Relaxed crystal structures

Bi2Sb2S3 (R-3m), relaxed in optB86b-vdW:
{"group": "R-3m", "cell": {"a": 4.134, "c": 38.859}, "sites": [["Bi", "6c", 0, 0, 0.2873], ["Sb", "6c", 0, 0, 0.146], ["S", "3a", 0, 0, 0], ["S", "6c", 0, 0, 0.4158]]}

Pt2Bi3Sb (P21), relaxed in optB86b-vdW:
{"group": "P2_1", "cell": {"a": 6.718, "b": 6.705, "c": 6.722, "beta": 91.47}, "sites": [["Pt", "2a", 0.2379, 0, 0.5003], ["Pt", "2a", 0.2477, 0.4889, 0.9888], ["Bi", "2a", 0.1168, 0.8641, 0.8699], ["Bi", "2a", 0.3757, 0.6226, 0.3699], ["Bi", "2a", 0.3813, 0.1217, 0.1328], ["Sb", "2a", 0.124, 0.366, 0.6244]]}

Hf3Bi2Sb (Cmcm), relaxed in optB86b-vdW:
{"group": "Cmcm", "cell": {"a": 3.739, "b": 10.656, "c": 14.288}, "sites": [["Hf", "4c", 0, 0.1031, 0.25], ["Hf", "8f", 0, 0.4266, 0.1136], ["Bi", "8f", 0, 0.1415, 0.0501], ["Sb", "4c", 0, 0.8181, 0.25]]}

Al2BiSb (I-42d), relaxed in optB86b-vdW:
{"group": "I-42d", "cell": {"a": 6.284, "c": 12.551}, "sites": [["Al", "8d", 0.2595, 0.25, 0.125], ["Bi", "4a", 0, 0, 0], ["Sb", "4b", 0, 0, 0.5]]}
